Relaxed point defects in MgHg2Se2S (Cmc21)

Each is one defect in a periodic cell, named by the atoms that it adds and removes. Nearby atoms may have rearranged, and its site needn't be the most stable one. Unless it was free, the lattice is the bulk crystal's, which may come from another functional.

One interstitial N atom (Hg24Mg12NS12Se24, net moment 1 μB), relaxed in r2SCAN+rVV10 with the lattice free:
73
Lattice="-12.6904 -0.0005 0.002 -0.0023 -0.0886 13.8637 19.0326 10.8493 20.7218" pbc="T T T"
S -0.011 1.093 2.463
S -6.366 1.598 5.777
Se -2.085 2.348 5.965
Se 2.05 2.348 5.966
Mg -0.018 1.122 6.897
Hg -4.117 1.038 7.045
Hg -8.599 1.061 7.06
S 6.327 4.675 9.18
S -0.018 1.062 9.342
Se -2.027 4.872 9.396
Se 1.989 4.876 9.396
Se -8.439 1.183 9.643
Se -4.292 1.182 9.628
Hg -1.998 2.385 10.298
Hg 1.957 2.392 10.3
Mg -6.363 2.521 10.332
S -6.361 2.495 12.773
Se 4.296 5.943 12.774
Se 8.357 5.948 12.77
S -0.021 6.116 12.795
Se -2.027 2.342 12.954
Se 1.988 2.344 12.956
Hg -8.405 1.238 13.672
Hg -4.321 1.232 13.671
Mg 6.33 4.726 13.73
Hg -2.088 4.902 13.717
Hg 2.046 4.905 13.717
Mg -0.019 1.044 13.887
S 6.327 4.794 16.142
S 12.672 8.319 16.242
Se -4.388 1.215 16.349
Se 4.313 8.499 16.304
Se 8.341 8.497 16.301
Se -8.327 1.223 16.351
Se -2.056 4.823 16.376
Se 2.015 4.825 16.376
Hg -2.105 2.26 17.13
Hg 2.078 2.262 17.132
Hg 4.289 5.97 17.149
Hg 8.362 5.971 17.156
Mg -6.352 2.648 17.285
Mg -0.021 6.104 17.279
N -6.35 3.112 19.273
S -0.022 6.091 19.721
S 6.325 9.79 19.687
Se 4.273 6.006 19.804
Se 8.378 6.018 19.808
Se 10.663 9.609 19.832
Se 14.68 9.603 19.832
Mg 6.329 4.659 20.566
Hg -2.083 4.81 20.58
Hg 2.037 4.811 20.579
Hg 4.29 8.538 20.621
Hg 8.364 8.554 20.63
Mg 12.669 8.297 20.764
S 12.67 8.298 23.2
Se 4.284 8.47 23.279
Se 8.377 8.473 23.285
Hg 4.298 5.9 23.94
Hg 8.351 5.9 23.936
Hg 10.663 9.666 24.069
Hg 14.688 9.653 24.056
Mg -0.023 6.084 24.219
Mg 6.329 9.718 24.202
S 6.324 9.731 26.642
Se 14.734 9.446 26.717
Se 10.608 9.459 26.726
Hg 4.335 8.35 27.493
Hg 8.319 8.356 27.489
Mg 12.668 8.243 27.66
Hg 10.608 9.428 31.043
Hg 14.731 9.43 31.043
Mg 6.326 9.702 31.105
